Relaxed structures from a DFT study of these cases:
- tricarbonyl(cycloheptatriene)molybdenum adsorbed on a full inhibitor layer of butanal (bound by butanal → C4H7O* + ½ H2; 5.6 per nm²) on bare TiN(100)
- the reaction [C4H7O]* + Mo(cht)(CO)3 → [C4H7O]Mo(cht)(CO)2* + CO (Mo(cht)(CO)3 = tricarbonyl(cycloheptatriene)molybdenum) at a full inhibitor layer of butanal (bound by butanal → C4H7O* + ½ H2; 5.6 per nm²) on bare TiN(100)
- the reaction Mo(cht)(CO)3 → C10H7MoO3* + H* (by C-H scission, on the surface's metal atoms; Mo(cht)(CO)3 = tricarbonyl(cycloheptatriene)molybdenum) at a full inhibitor layer of butanal (bound by butanal → C4H7O* + ½ H2; 5.6 per nm²) on bare TiN(100)
- tricarbonyl(cycloheptatriene)molybdenum adsorbed on a full inhibitor layer of butanal (bound by butanal → C4H7O* + ½ H2; 5.6 per nm²), less one molecule per cell, on bare TiN(100)
- the reaction [C4H7O]* + Mo(cht)(CO)3 → [C4H7O]Mo(cht)(CO)2* + CO (Mo(cht)(CO)3 = tricarbonyl(cycloheptatriene)molybdenum) at a full inhibitor layer of butanal (bound by butanal → C4H7O* + ½ H2; 5.6 per nm²), less one molecule per cell, on bare TiN(100)

They can include metastable forms and reference structures, such as a clean host or a free molecule. Learned potentials proposed many of the starting structures, and made any amorphous part.

A slab (C46H71MoN80O12Ti80), relaxed in r2SCAN+rVV10 with the first 80 atoms held:
290
Lattice="13.3585 0 0 0 13.3585 0 0 0 30" pbc="T T F"
N 0 0 6
N 6.679 0 6
Ti 4.676 0.668 6
Ti 11.355 0.668 6
N 2.672 1.336 6
N 9.351 1.336 6
Ti 0.668 2.004 6
Ti 7.347 2.004 6
N 5.343 2.672 6
N 12.023 2.672 6
Ti 3.34 3.34 6
Ti 10.019 3.34 6
N 1.336 4.008 6
N 8.015 4.008 6
Ti 6.011 4.676 6
Ti 12.691 4.676 6
N 4.008 5.343 6
N 10.687 5.343 6
Ti 2.004 6.011 6
Ti 8.683 6.011 6
N 0 6.679 6
N 6.679 6.679 6
Ti 4.676 7.347 6
Ti 11.355 7.347 6
N 2.672 8.015 6
N 9.351 8.015 6
Ti 0.668 8.683 6
Ti 7.347 8.683 6
N 5.343 9.351 6
N 12.023 9.351 6
Ti 3.34 10.019 6
Ti 10.019 10.019 6
N 1.336 10.687 6
N 8.015 10.687 6
Ti 6.011 11.355 6
Ti 12.691 11.355 6
N 4.008 12.023 6
N 10.687 12.023 6
Ti 2.004 12.691 6
Ti 8.683 12.691 6
Ti 0 0 8.112
Ti 6.679 0 8.112
N 4.676 0.668 8.112
N 11.355 0.668 8.112
Ti 2.672 1.336 8.112
Ti 9.351 1.336 8.112
N 0.668 2.004 8.112
N 7.347 2.004 8.112
Ti 5.343 2.672 8.112
Ti 12.023 2.672 8.112
N 3.34 3.34 8.112
N 10.019 3.34 8.112
Ti 1.336 4.008 8.112
Ti 8.015 4.008 8.112
N 6.011 4.676 8.112
N 12.691 4.676 8.112
Ti 4.008 5.343 8.112
Ti 10.687 5.343 8.112
N 2.004 6.011 8.112
N 8.683 6.011 8.112
Ti 0 6.679 8.112
Ti 6.679 6.679 8.112
N 4.676 7.347 8.112
N 11.355 7.347 8.112
Ti 2.672 8.015 8.112
Ti 9.351 8.015 8.112
N 0.668 8.683 8.112
N 7.347 8.683 8.112
Ti 5.343 9.351 8.112
Ti 12.023 9.351 8.112
N 3.34 10.019 8.112
N 10.019 10.019 8.112
Ti 1.336 10.687 8.112
Ti 8.015 10.687 8.112
N 6.011 11.355 8.112
N 12.691 11.355 8.112
Ti 4.008 12.023 8.112
Ti 10.687 12.023 8.112
N 2.004 12.691 8.112
N 8.683 12.691 8.112
N 6.68 -0.001 10.235
Ti 4.671 0.647 10.22
Ti 11.367 0.667 10.223
N 2.676 1.339 10.227
N 9.354 1.333 10.244
Ti 0.665 1.977 10.215
Ti 7.352 2.024 10.215
N 5.341 2.666 10.247
N 12.022 2.674 10.23
Ti 3.353 3.363 10.211
Ti 10.006 3.353 10.213
N 1.329 4.007 10.242
Ti 6.011 4.673 10.236
Ti 12.669 4.69 10.217
Ti 2.031 6.017 10.243
Ti 8.708 6.002 10.228
N 0.002 6.68 10.243
Ti 4.661 7.344 10.23
Ti 11.337 7.357 10.23
Ti 0.653 8.683 10.233
Ti 7.358 8.708 10.227
Ti 3.365 10.026 10.229
Ti 10.028 9.999 10.226
N 1.338 10.681 10.235
Ti 6.005 11.336 10.219
Ti 12.688 11.363 10.232
N 10.685 12.02 10.237
Ti 2.001 12.684 10.218
Ti 8.678 12.672 10.218
N 8.011 4.012 10.267
N 4.015 5.346 10.266
N 10.69 5.349 10.265
N 6.686 6.685 10.261
N 2.666 8.023 10.257
N 9.345 8.013 10.27
N 5.348 9.342 10.269
N 12.024 9.352 10.272
N 8.019 10.688 10.268
N 4.01 12.024 10.263
N 0.002 13.354 10.266
Ti 6.673 0.003 12.209
Ti 2.67 1.326 12.202
Ti 12.039 2.664 12.212
Ti 1.343 4.005 12.247
Ti 0.006 6.674 12.232
Ti 1.325 10.697 12.216
Ti 10.697 12.041 12.218
N 4.674 0.679 12.329
N 11.354 0.675 12.344
Ti 9.34 1.332 12.3
N 0.674 2.003 12.34
N 7.328 1.977 12.293
Ti 5.337 2.684 12.297
N 3.318 3.32 12.285
N 10.049 3.338 12.26
N 6.039 4.673 12.335
N 12.701 4.667 12.325
N 8.675 5.99 12.288
Ti 6.671 6.671 12.271
N 4.673 7.321 12.302
N 11.363 7.341 12.312
Ti 2.671 8.007 12.344
N 0.67 8.689 12.35
N 7.331 8.692 12.296
N 10.029 10.038 12.303
N 3.328 10.053 12.269
N 6.013 11.365 12.314
N 12.692 11.363 12.336
N 2.009 12.692 12.304
N 8.689 12.711 12.314
Ti 8.014 3.992 12.439
N 1.998 6.008 12.386
Ti 5.365 9.355 12.429
Ti 0.005 0.014 12.549
Ti 3.996 5.342 12.453
Ti 10.693 5.333 12.542
Ti 9.355 8.016 12.479
Ti 8.022 10.706 12.535
Ti 12.028 9.346 12.564
Ti 4.004 12.049 12.559
O 8.228 3.574 14.338
O 9.121 8.026 14.31
O 5.02 9.169 14.331
O 4.13 5.021 14.358
O 10.641 5.351 14.369
O 11.934 9.316 14.404
O 7.993 10.853 14.367
O 3.964 12.115 14.399
O 0.086 13.313 14.407
H 2.161 4.109 14.645
H 7.41 6.069 14.64
H 3.687 2.418 14.746
C 9.162 2.716 14.686
H 12.961 5.491 14.728
C 3.765 9.183 14.682
H 8.048 0.917 14.822
C 9.036 1.367 14.836
H 3.352 10.178 14.837
H 10.15 3.156 14.87
C 4.934 4.106 14.878
H 3.206 7.131 14.945
C 2.87 8.164 14.867
C 4.676 2.781 15.018
H 1.213 6.185 14.997
H 11.117 0.922 15.076
H 10.069 12.875 15.106
H 6.155 1.217 15.173
H 1.16 1.977 15.173
C 1.201 4.101 15.164
H 5.892 4.485 15.235
C 7.214 6.969 15.229
C 8.106 7.971 15.159
C 0.514 5.429 15.344
H 0.739 8.008 15.333
H 1.346 9.621 15.261
H 10.364 10.269 15.307
H 6.262 11.464 15.275
H 12.552 11.696 15.315
C 10.152 0.56 15.44
C 7.33 11.302 15.434
C 0.683 2.878 15.548
C 11.222 9.616 15.488
C 13.234 12.534 15.472
C 10.493 5.874 15.589
C 1.614 8.607 15.588
C 3.604 12.439 15.642
H 2.988 13.337 15.718
C 5.544 1.852 15.83
H 11.134 6.734 15.789
H 5.172 6.75 15.775
H 8.049 8.819 15.839
H 4.888 1.15 16.347
H 8.954 4.625 16.263
C 6.139 6.896 16.265
H 7.154 3.207 16.406
C 12.986 2.633 16.485
C 9.631 5.434 16.511
H 12.702 1.594 16.608
H 5.916 9.018 16.646
H 4.571 10.852 16.583
C 7.918 11.505 16.62
C 11.508 9.152 16.711
H 8.984 11.314 16.696
C 3.961 11.74 16.731
C 0.437 12.747 16.669
H 1.121 0.227 16.785
C 0.181 5.697 16.787
H 12.354 8.477 16.809
C 6.428 2.538 16.865
H 6.289 5.986 16.864
C 10.132 0.602 16.967
C 1.87 8.634 17.092
H 0.4 6.683 17.17
C 6.045 8.09 17.204
H 10.289 1.626 17.314
H 2.641 9.375 17.298
H 9.171 0.272 17.356
H 6.981 1.795 17.443
C 12.401 3.539 17.378
H 10.913 13.321 17.386
H 2.249 7.676 17.454
H 5.814 3.117 17.558
Mo 1.371 3.788 17.622
C 12.694 4.926 17.558
C 2.932 4.986 17.737
H 0.978 8.902 17.665
H 12.689 11.256 17.686
H 6.136 11.8 17.715
O 3.842 5.686 17.827
C 9.463 6.073 17.848
H 8.575 6.719 17.823
H 6.948 8.197 17.812
H 5.199 7.967 17.881
C 0.18 11.914 17.88
C 7.204 11.952 17.853
H 9.761 9.001 17.952
C 10.743 9.489 17.958
H 10.533 10.563 17.991
H 7.326 13.033 18.007
C 2.708 2.407 18.052
H 11.716 3.108 18.098
H 10.309 6.737 18.05
H 1.037 11.256 18.064
C 3.701 12.165 18.144
H 2.767 12.724 18.207
H 4.472 12.886 18.439
O 3.565 1.749 18.462
H 12.31 5.364 18.473
H 8.441 4.399 18.77
H 12.441 0.061 19.015
C 9.281 5.066 18.981
H 7.562 10.153 19.019
H 10.167 4.441 19.116
H 2.849 10.378 19.079
H 4.61 10.413 19.052
C 7.679 11.235 19.114
C 13.303 12.759 19.132
H 11.707 8.018 19.232
C 11.494 9.09 19.224
C 3.716 11.033 19.167
H 0.811 0.033 19.345
H 12.451 9.612 19.297
H 8.735 11.44 19.306
C 1.243 3.865 19.579
H 9.08 5.567 19.93
H 7.112 11.564 19.986
H 13.129 12.129 20.007
H 10.914 9.32 20.119
H 3.72 11.439 20.18
O 1.18 3.876 20.731

A slab (C36H63N80O9Ti80), relaxed in r2SCAN+rVV10 with the first 80 atoms held:
268
Lattice="13.3585 0 0 0 13.3585 0 0 0 27.5" pbc="T T F"
N 0 0 6
N 6.679 0 6
Ti 4.676 0.668 6
Ti 11.355 0.668 6
N 2.672 1.336 6
N 9.351 1.336 6
Ti 0.668 2.004 6
Ti 7.347 2.004 6
N 5.343 2.672 6
N 12.023 2.672 6
Ti 3.34 3.34 6
Ti 10.019 3.34 6
N 1.336 4.008 6
N 8.015 4.008 6
Ti 6.011 4.676 6
Ti 12.691 4.676 6
N 4.008 5.343 6
N 10.687 5.343 6
Ti 2.004 6.011 6
Ti 8.683 6.011 6
N 0 6.679 6
N 6.679 6.679 6
Ti 4.676 7.347 6
Ti 11.355 7.347 6
N 2.672 8.015 6
N 9.351 8.015 6
Ti 0.668 8.683 6
Ti 7.347 8.683 6
N 5.343 9.351 6
N 12.023 9.351 6
Ti 3.34 10.019 6
Ti 10.019 10.019 6
N 1.336 10.687 6
N 8.015 10.687 6
Ti 6.011 11.355 6
Ti 12.691 11.355 6
N 4.008 12.023 6
N 10.687 12.023 6
Ti 2.004 12.691 6
Ti 8.683 12.691 6
Ti 0 0 8.112
Ti 6.679 0 8.112
N 4.676 0.668 8.112
N 11.355 0.668 8.112
Ti 2.672 1.336 8.112
Ti 9.351 1.336 8.112
N 0.668 2.004 8.112
N 7.347 2.004 8.112
Ti 5.343 2.672 8.112
Ti 12.023 2.672 8.112
N 3.34 3.34 8.112
N 10.019 3.34 8.112
Ti 1.336 4.008 8.112
Ti 8.015 4.008 8.112
N 6.011 4.676 8.112
N 12.691 4.676 8.112
Ti 4.008 5.343 8.112
Ti 10.687 5.343 8.112
N 2.004 6.011 8.112
N 8.683 6.011 8.112
Ti 0 6.679 8.112
Ti 6.679 6.679 8.112
N 4.676 7.347 8.112
N 11.355 7.347 8.112
Ti 2.672 8.015 8.112
Ti 9.351 8.015 8.112
N 0.668 8.683 8.112
N 7.347 8.683 8.112
Ti 5.343 9.351 8.112
Ti 12.023 9.351 8.112
N 3.34 10.019 8.112
N 10.019 10.019 8.112
Ti 1.336 10.687 8.112
Ti 8.015 10.687 8.112
N 6.011 11.355 8.112
N 12.691 11.355 8.112
Ti 4.008 12.023 8.112
Ti 10.687 12.023 8.112
N 2.004 12.691 8.112
N 8.683 12.691 8.112
Ti 4.669 0.645 10.22
Ti 11.368 0.667 10.228
N 2.673 1.337 10.226
N 9.352 1.332 10.248
Ti 0.66 1.969 10.21
Ti 7.351 2.024 10.216
N 5.343 2.664 10.243
N 12.02 2.675 10.23
Ti 10.002 3.35 10.215
Ti 3.36 3.355 10.198
N 1.329 4.007 10.236
Ti 6.014 4.673 10.241
Ti 12.659 4.694 10.213
Ti 2.036 6.025 10.231
Ti 8.708 6.002 10.232
N 0.002 6.684 10.239
Ti 4.675 7.344 10.232
Ti 11.34 7.37 10.229
N 2.672 8.024 10.249
Ti 0.65 8.689 10.224
Ti 7.353 8.706 10.242
Ti 3.371 10.022 10.226
Ti 10.024 10.002 10.227
N 1.34 10.683 10.235
Ti 6.005 11.331 10.221
Ti 12.685 11.365 10.226
N 10.682 12.021 10.239
Ti 1.995 12.687 10.22
Ti 8.677 12.671 10.222
N 6.679 13.356 10.234
N 8.011 4.012 10.269
N 4.017 5.345 10.264
N 10.689 5.351 10.268
N 6.691 6.683 10.27
N 9.343 8.014 10.274
N 5.348 9.341 10.279
N 12.023 9.357 10.268
N 8.016 10.687 10.271
N 4.007 12.022 10.264
N -0.001 13.353 10.271
Ti 6.671 0.002 12.207
Ti 2.665 1.33 12.204
Ti 12.038 2.662 12.21
Ti 1.344 4.021 12.208
Ti 0.01 6.691 12.221
Ti 1.33 10.692 12.211
Ti 10.692 12.038 12.225
N 4.672 0.674 12.325
N 11.351 0.675 12.348
Ti 9.338 1.337 12.307
N 0.673 2.018 12.34
N 7.324 1.979 12.293
Ti 5.329 2.673 12.296
N 3.311 3.318 12.259
N 10.045 3.332 12.273
N 6.037 4.671 12.338
N 12.712 4.671 12.333
N 8.688 5.984 12.298
Ti 6.676 6.665 12.296
N 4.681 7.316 12.303
N 11.372 7.365 12.322
Ti 2.682 7.989 12.316
N 0.682 8.69 12.334
N 7.324 8.696 12.305
N 3.323 10.042 12.267
N 10.024 10.037 12.305
N 6.005 11.362 12.317
N 12.694 11.362 12.321
N 1.999 12.695 12.312
N 8.685 12.707 12.318
Ti 8.017 3.992 12.445
Ti 3.995 5.325 12.441
N 1.995 6.003 12.374
Ti 10.7 5.331 12.509
Ti 9.377 8.024 12.473
Ti 5.338 9.354 12.476
Ti 8.011 10.705 12.548
Ti 4.002 12.044 12.547
Ti 0.004 0.01 12.597
Ti 12.039 9.365 12.582
O 4.079 4.918 14.344
O 9.105 7.941 14.307
O 0.033 0.03 14.416
O 8.204 3.603 14.36
O 10.823 5.285 14.357
O 4.907 9.192 14.359
O 12.008 9.358 14.411
O 7.95 10.832 14.376
O 3.948 12.088 14.381
H 7.922 0.948 14.732
C 9.092 2.712 14.739
C 3.652 9.022 14.723
C 8.923 1.359 14.827
H 3.519 2.349 14.825
C 4.88 3.962 14.779
H 3.532 6.91 14.789
H 0.909 7.249 14.82
C 2.982 7.841 14.85
H 3.102 9.941 14.936
C 4.556 2.655 14.963
H 10.075 3.117 15.003
H 5.902 4.265 15.021
H 7.796 5.71 14.982
C 7.987 7.812 15
H 12.679 4.828 15.111
H 9.922 12.842 15.099
H 5.476 0.744 15.299
H 10.952 0.89 15.309
C 7.34 6.656 15.264
H 6.421 11.836 15.309
C 11.636 5.054 15.378
H 7.583 8.747 15.387
C 9.95 0.502 15.509
H 11.812 7.656 15.539
C 1.615 7.789 15.47
C 11.635 8.732 15.53
C 7.342 11.27 15.477
H 1.204 8.801 15.563
C 3.458 12.265 15.606
C 5.457 1.747 15.743
H 6.473 2.145 15.703
H 2.64 12.986 15.684
C 13.323 13.318 15.745
H 5.31 6.209 15.834
H 13.074 11.257 15.834
H 0.047 0.925 16.248
C 6.213 6.652 16.254
C 13.159 12.172 16.416
H 5.954 7.687 16.498
H 10.837 10.404 16.488
H 4.691 10.859 16.524
C 11.036 9.336 16.559
C 11.246 5.073 16.66
H 1.971 6.054 16.715
C 7.796 10.997 16.707
C 3.902 11.591 16.675
C 1.632 7.087 16.825
H 8.698 10.399 16.782
H 10.201 5.292 16.869
C 9.699 0.44 17.015
H 8.666 0.157 17.214
C 5.012 1.643 17.203
H 3.985 1.279 17.278
H 6.896 4.864 17.286
H 0.635 7.079 17.271
H 13.181 4.669 17.438
H 9.872 1.419 17.467
C 6.602 5.891 17.524
H 2.317 7.587 17.513
H 10.351 13.067 17.499
H 9.415 8.421 17.587
H 5.061 2.623 17.683
H 10.935 7.578 17.737
C 10.495 8.578 17.728
H 5.651 0.952 17.759
C 12.155 4.776 17.804
H 6.274 12.048 17.755
H 11.776 2.653 17.892
H 2.085 9.952 17.923
C 13.048 12.05 17.9
H 7.453 6.37 18.017
C 7.126 11.398 17.976
C 3.328 11.726 18.043
H 2.507 12.447 18.025
H 12.077 11.598 18.138
H 5.772 5.847 18.233
H 5.975 9.571 18.205
H 0.418 11.31 18.246
H 0.796 0.475 18.481
H 12.405 0.684 18.462
H 12.165 5.619 18.506
C 11.742 3.514 18.56
H 3.665 9.667 18.645
C 2.841 10.381 18.584
H 7.816 11.986 18.594
H 4.081 12.131 18.734
C 13.204 13.338 18.693
C 6.67 10.182 18.785
H 10.721 3.598 18.939
H 7.523 9.55 19.043
C 10.711 9.269 19.071
H 10.268 10.27 19.069
H 11.775 9.378 19.293
H 12.405 3.32 19.407
H 2.41 10.481 19.583
H 6.177 10.48 19.713
H 13.167 13.134 19.764
H 10.248 8.706 19.884

A slab (C46H71MoN80O12Ti80), relaxed in r2SCAN+rVV10 with the first 80 atoms held:
290
Lattice="13.3585 0 0 0 13.3585 0 0 0 30" pbc="T T F"
N 0 0 6
N 6.679 0 6
Ti 4.676 0.668 6
Ti 11.355 0.668 6
N 2.672 1.336 6
N 9.351 1.336 6
Ti 0.668 2.004 6
Ti 7.347 2.004 6
N 5.343 2.672 6
N 12.023 2.672 6
Ti 3.34 3.34 6
Ti 10.019 3.34 6
N 1.336 4.008 6
N 8.015 4.008 6
Ti 6.011 4.676 6
Ti 12.691 4.676 6
N 4.008 5.343 6
N 10.687 5.343 6
Ti 2.004 6.011 6
Ti 8.683 6.011 6
N 0 6.679 6
N 6.679 6.679 6
Ti 4.676 7.347 6
Ti 11.355 7.347 6
N 2.672 8.015 6
N 9.351 8.015 6
Ti 0.668 8.683 6
Ti 7.347 8.683 6
N 5.343 9.351 6
N 12.023 9.351 6
Ti 3.34 10.019 6
Ti 10.019 10.019 6
N 1.336 10.687 6
N 8.015 10.687 6
Ti 6.011 11.355 6
Ti 12.691 11.355 6
N 4.008 12.023 6
N 10.687 12.023 6
Ti 2.004 12.691 6
Ti 8.683 12.691 6
Ti 0 0 8.112
Ti 6.679 0 8.112
N 4.676 0.668 8.112
N 11.355 0.668 8.112
Ti 2.672 1.336 8.112
Ti 9.351 1.336 8.112
N 0.668 2.004 8.112
N 7.347 2.004 8.112
Ti 5.343 2.672 8.112
Ti 12.023 2.672 8.112
N 3.34 3.34 8.112
N 10.019 3.34 8.112
Ti 1.336 4.008 8.112
Ti 8.015 4.008 8.112
N 6.011 4.676 8.112
N 12.691 4.676 8.112
Ti 4.008 5.343 8.112
Ti 10.687 5.343 8.112
N 2.004 6.011 8.112
N 8.683 6.011 8.112
Ti 0 6.679 8.112
Ti 6.679 6.679 8.112
N 4.676 7.347 8.112
N 11.355 7.347 8.112
Ti 2.672 8.015 8.112
Ti 9.351 8.015 8.112
N 0.668 8.683 8.112
N 7.347 8.683 8.112
Ti 5.343 9.351 8.112
Ti 12.023 9.351 8.112
N 3.34 10.019 8.112
N 10.019 10.019 8.112
Ti 1.336 10.687 8.112
Ti 8.015 10.687 8.112
N 6.011 11.355 8.112
N 12.691 11.355 8.112
Ti 4.008 12.023 8.112
Ti 10.687 12.023 8.112
N 2.004 12.691 8.112
N 8.683 12.691 8.112
Ti 4.67 0.646 10.214
Ti 11.374 0.669 10.23
N 2.672 1.337 10.222
N 9.358 1.334 10.244
Ti 0.656 1.972 10.217
Ti 7.353 2.027 10.209
N 5.341 2.668 10.235
N 12.025 2.678 10.241
Ti 3.351 3.356 10.196
Ti 10.015 3.351 10.227
N 1.329 4.009 10.24
Ti 12.669 4.703 10.226
Ti 2.018 6.028 10.243
Ti 8.703 5.997 10.239
N 0.002 6.685 10.248
Ti 4.679 7.339 10.242
Ti 11.353 7.354 10.239
Ti 0.642 8.68 10.233
Ti 7.347 8.695 10.239
Ti 3.372 10.028 10.222
Ti 10.023 10.001 10.22
N 1.34 10.68 10.237
Ti 6.009 11.331 10.214
Ti 12.688 11.365 10.226
N 10.684 12.021 10.236
Ti 1.992 12.687 10.22
Ti 8.681 12.676 10.218
N 6.681 13.357 10.228
N 8.014 4.01 10.269
Ti 6.014 4.677 10.261
N 4.01 5.347 10.269
N 10.691 5.349 10.275
N 6.689 6.678 10.274
N 2.671 8.027 10.25
N 9.347 8.01 10.268
N 5.348 9.34 10.27
N 12.021 9.355 10.27
N 8.017 10.687 10.263
N 4.007 12.024 10.26
N 0.001 13.352 10.269
Ti 6.673 0.008 12.197
Ti 2.664 1.33 12.198
Ti 12.06 2.661 12.248
Ti 1.352 4.02 12.23
Ti 1.332 10.694 12.217
Ti 10.691 12.039 12.221
N 4.675 0.677 12.299
Ti 9.353 1.33 12.297
N 0.682 1.995 12.317
N 7.325 1.975 12.275
Ti 5.312 2.685 12.279
N 3.311 3.315 12.256
N 10.052 3.333 12.281
N 12.71 4.67 12.31
N 2.01 6.015 12.347
N 8.691 5.972 12.283
Ti 0.014 6.697 12.315
Ti 6.664 6.651 12.338
N 4.673 7.313 12.334
N 11.36 7.359 12.328
Ti 2.693 8.024 12.296
N 0.675 8.707 12.328
N 7.333 8.697 12.284
N 3.343 10.046 12.274
N 10.013 10.038 12.289
N 6.007 11.372 12.303
N 12.693 11.36 12.319
N 2.001 12.693 12.322
N 8.686 12.705 12.311
N 11.358 0.671 12.352
Ti 8.017 3.976 12.431
N 6.02 4.669 12.385
Ti 3.976 5.319 12.385
Ti 9.375 8.019 12.43
Ti 5.36 9.347 12.455
Ti 8.016 10.709 12.535
Ti 4.009 12.041 12.518
Ti 10.701 5.322 12.577
Ti 12.017 9.373 12.571
Ti -0.001 13.355 12.619
O 9.096 7.914 14.281
O 8.206 3.525 14.359
O 10.723 5.277 14.407
O 5.134 9.208 14.352
O 11.875 9.402 14.402
O 7.925 10.815 14.36
O 3.966 12.194 14.378
O 13.343 13.306 14.45
O 3.738 4.719 14.516
O 0.171 6.643 14.476
H 2.868 7.583 14.53
H 7.989 0.824 14.684
C 9.111 2.634 14.707
C 8.967 1.277 14.785
H 6.584 2.037 14.847
O 13.009 2.974 14.846
C 4.699 3.821 14.78
H 7.742 5.659 14.77
H 5.54 0.608 14.933
H 3.541 2.054 14.878
C 4.542 2.484 14.922
H 5.707 4.228 14.882
C 7.937 7.759 14.871
C 2.855 8.623 14.882
H 0.751 8.966 14.86
H 10.088 12.811 14.946
H 10.097 3.039 14.954
C 7.252 6.596 15.018
C 3.996 9.351 14.983
C 0.937 5.929 15.063
C 0.652 3.483 15.16
H 2.281 13.012 15.221
H 10.987 0.909 15.337
C 5.699 1.619 15.324
H 7.495 8.673 15.269
H 6.423 11.839 15.317
C 10.012 0.431 15.443
H 11.488 7.687 15.432
H 1.712 10.313 15.42
C 3.253 12.56 15.441
H 5.204 6.158 15.546
C 11.428 8.77 15.488
C 1.606 9.222 15.483
C 7.29 11.189 15.469
H 3.951 10.232 15.62
C 10.948 5.314 15.714
C 13.144 13.234 15.769
H 13.006 11.17 15.875
Mo 2.019 4.731 15.962
H 11.957 5.623 15.994
C 6.111 6.572 15.991
H 13.102 0.848 16.255
H 5.86 7.599 16.267
H 9.053 4.709 16.363
C 12.99 12.093 16.449
C 10.92 9.371 16.569
H 10.826 10.452 16.568
C 10.053 5.004 16.663
H 8.519 10.09 16.709
C 7.668 10.762 16.679
C 3.648 12.325 16.702
C 5.985 1.541 16.822
H 4.612 11.846 16.846
C 9.684 0.202 16.917
C 3.081 6.263 16.896
C 1.262 8.878 16.93
H 6.81 0.852 17.011
H 2.988 1.984 16.963
H 6.757 4.75 16.994
H 1.044 7.815 17.041
H 8.685 13.14 17.022
H 6.282 2.52 17.205
H 12.867 3.909 17.21
C 6.495 5.783 17.245
H 0.367 9.419 17.232
H 5.119 1.187 17.38
H 10.173 7.575 17.395
H 10.381 12.858 17.371
H 9.722 1.145 17.466
O 3.576 7.089 17.506
H 0.683 1.821 17.593
C 0.531 3.95 17.57
H 2.08 9.13 17.608
C 2.616 2.711 17.677
H 7.374 6.233 17.716
C 10.43 8.578 17.743
H 1.971 13.194 17.668
H 5.338 9.695 17.814
C 12.745 11.949 17.921
H 6.369 11.982 17.854
C 2.797 12.524 17.912
H 4.538 3.491 18.048
H 5.688 5.764 17.98
H 0.353 6.025 18.009
C 6.997 11.093 17.968
H 11.801 11.409 18.049
C 1.163 2.675 18.058
C 10.361 5.041 18.122
C 1.011 5.168 18.092
H 9.501 9.015 18.127
H 2.327 11.563 18.162
C 3.48 3.56 18.282
H 11.364 5.45 18.283
H 0.135 11.26 18.332
H 12.095 0.63 18.354
H 10.957 2.964 18.352
C 6.158 9.925 18.499
H 9.242 3.253 18.635
H 9.67 5.728 18.628
H 12.34 7.974 18.581
H 6.767 9.021 18.588
H 7.756 11.355 18.716
C 10.242 3.668 18.785
C 12.713 13.2 18.787
C 11.423 8.469 18.905
H 0.352 0.243 18.952
H 3.943 0.655 19.029
H 1.052 2.582 19.148
C 1.941 5.211 19.227
C 3.543 13.007 19.154
C 3.069 4.487 19.325
H 11.701 9.452 19.291
H 4.379 12.342 19.385
H 5.736 10.146 19.482
H 10.996 7.893 19.73
H 12.295 12.96 19.766
H 10.426 3.725 19.86
H 1.722 5.951 19.991
H 2.88 13.019 20.022
H 3.752 4.657 20.152
